Relaxed surfaces of Ca3MgGeN4 (Pnna)

Miller indices refer to the conventional cell with roughly a = 5.6 Å, b = 10.1 Å, c = 9.1 Å. A slab's termination, or an adsorbate's site, needn't be the most stable one. Unless it was free, the lattice is the bulk crystal's, which may come from another functional.

A (001) slab (24 Ca, 8 Ge, 8 Mg and 32 N atoms), relaxed in r2SCAN:
72
Lattice="5.6864 0 0 0 10.0253 0 0 0 31.4803" pbc="T T F"
Ca 5.062 1.459 7.671
Ca 3.468 8.566 7.671
Ca 4.265 5.013 7.793
N 0.442 3.584 7.921
N 2.401 6.441 7.921
N 2.885 0.778 8.223
N 5.644 9.248 8.223
Ge 1.422 5.013 8.67
Mg 1.972 2.482 8.864
Mg 0.872 7.543 8.864
Ge 1.422 0 9.171
N 2.841 4.144 9.673
N 0.002 5.881 9.673
N 0.605 1.394 10.139
N 2.238 8.631 10.139
Ca 4.265 0 10.423
Ca 5.076 3.481 10.385
Ca 3.454 6.544 10.385
Ca 2.207 3.485 11.995
Ca 0.636 6.541 11.995
Ca 1.422 0 12.103
N 3.43 1.376 12.353
N 5.099 8.649 12.353
N 5.668 4.181 12.642
N 2.861 5.844 12.642
Ge 4.265 0 13.339
Mg 4.825 2.511 13.475
Mg 3.705 7.515 13.475
Ge 4.265 5.013 13.637
N 5.672 0.845 14.303
N 2.858 9.18 14.303
N 3.444 3.637 14.631
N 5.086 6.388 14.631
Ca 2.204 1.524 14.913
Ca 1.422 5.013 14.879
Ca 0.639 8.501 14.913
Ca 5.048 1.524 16.567
Ca 4.265 5.013 16.601
Ca 3.482 8.501 16.567
N 0.601 3.637 16.849
N 2.243 6.388 16.849
N 2.828 0.845 17.177
N 0.015 9.18 17.177
Ge 1.422 5.013 17.843
Mg 1.981 2.511 18.005
Mg 0.862 7.515 18.005
Ge 1.422 0 18.142
N 2.825 4.181 18.838
N 0.018 5.844 18.838
N 0.587 1.376 19.128
N 2.256 8.649 19.128
Ca 4.265 0 19.377
Ca 5.051 3.485 19.486
Ca 3.479 6.541 19.486
Ca 1.422 0 21.057
Ca 2.233 3.481 21.095
Ca 0.611 6.544 21.095
N 3.449 1.394 21.341
N 5.081 8.631 21.341
N 5.684 4.144 21.808
N 2.845 5.881 21.808
Ge 4.265 0 22.31
Mg 4.815 2.482 22.617
Mg 3.715 7.543 22.617
Ge 4.265 5.013 22.81
N 0.042 0.778 23.258
N 2.801 9.248 23.258
N 3.285 3.584 23.56
N 5.244 6.441 23.56
Ca 1.422 5.013 23.687
Ca 2.219 1.459 23.809
Ca 0.625 8.566 23.809

A (111) slab (36 Ca, 12 Ge, 12 Mg and 48 N atoms), relaxed in r2SCAN:
108
Lattice="10.6976 0 0 3.0227 11.1223 0 0 0 27.885" pbc="T T F"
N 5.061 1.705 7.806
Ca 7.579 1.334 7.943
Ca 2.789 2.375 7.943
Ca 6.657 7.157 7.931
Ge 8.938 8.819 7.932
N 9.099 7.022 8.022
N 10.168 10.067 8.265
N 11.172 3.435 8.488
Ca 9.202 4.74 8.561
N 7.263 9.215 8.555
Mg 2.972 10.564 8.838
Mg 8.009 11.084 8.788
Ca 11.488 8.034 8.92
N 1.699 0.63 9.136
N 7.191 3.308 9.328
N 3.103 8.62 9.272
Ge 5.44 2.44 9.439
Ca 3.597 6.334 9.369
N 9.45 0.918 9.626
Ge 11.076 1.902 9.552
N 5.876 6.732 10.012
Ca 5.368 9.485 9.969
N 4.177 3.662 10.132
Mg 11.59 4.364 10.251
Mg 6.12 4.709 10.322
Ca 8.389 7.497 10.495
N 5.45 0.863 10.648
Ca 10.72 10.827 10.727
N 1.837 6.071 10.826
N 9.606 5.32 10.999
Ca 2.932 1.535 11.138
Ca 8.807 2.862 11.059
N 10.579 8.349 11.098
N 11.398 2.619 11.353
Ge 10.902 6.535 11.61
Ca 2.571 8.384 11.571
Ge 5.871 6.721 11.935
Ca 3.51 4.926 12.151
N 5.245 10.555 12.206
Ca 10.727 0.597 12.403
N 6.169 4.906 12.399
Ca 7.899 10.372 12.385
N 7.183 7.925 12.527
Ca 5.892 2.433 12.625
N 8.109 1.335 12.772
N 4.259 7.148 12.85
Ca 8.345 5.74 13.219
Mg 10.639 8.581 13.169
Mg 5.359 8.802 13.312
Ca 11.254 3.965 13.388
N 12.484 9.755 13.365
N 10.905 6.57 13.513
N 4.156 1.151 13.72
Ge 2.542 0.161 13.93
Ge 11.179 10.961 13.955
N 9.564 9.972 14.165
N 2.815 4.552 14.372
N 1.236 1.367 14.52
Ca 2.466 7.157 14.497
Mg 8.361 2.32 14.573
Mg 3.081 2.541 14.716
Ca 5.375 5.382 14.666
N 9.461 3.975 15.035
N 5.611 9.787 15.113
Ca 7.828 8.689 15.26
N 6.537 3.197 15.359
Ca 5.822 0.75 15.5
N 7.551 6.216 15.486
Ca 2.993 10.526 15.482
N 8.475 0.567 15.679
Ca 10.211 6.196 15.734
Ge 7.85 4.401 15.95
Ca 11.149 2.738 16.314
Ge 2.819 4.588 16.275
N 2.322 8.504 16.532
Ca 10.789 9.587 16.747
N 3.141 2.773 16.787
Ca 4.914 8.26 16.826
N 4.114 5.803 16.886
N 11.883 5.051 17.059
Ca 3 0.295 17.158
N 8.27 10.259 17.237
Ca 5.332 3.625 17.39
Mg 7.601 6.413 17.563
Mg 2.13 6.758 17.634
N 9.543 7.46 17.753
Ca 8.353 1.637 17.916
N 7.844 4.39 17.873
Ge 2.645 9.22 18.333
N 4.27 10.204 18.259
Ge 8.28 8.682 18.446
Ca 10.123 4.788 18.516
N 10.618 2.502 18.613
N 6.529 7.814 18.557
N 12.021 10.493 18.749
Mg 10.748 0.558 19.047
Ca 2.233 3.088 18.966
Mg 5.711 0.039 19.097
N 6.457 1.907 19.33
Ca 4.518 6.382 19.324
N 2.548 7.687 19.397
N 3.552 1.056 19.62
N 4.621 4.101 19.863
Ca 10.931 8.748 19.942
Ca 6.141 9.788 19.942
Ge 4.782 2.304 19.953
Ca 7.063 3.965 19.954
N 8.659 9.417 20.079
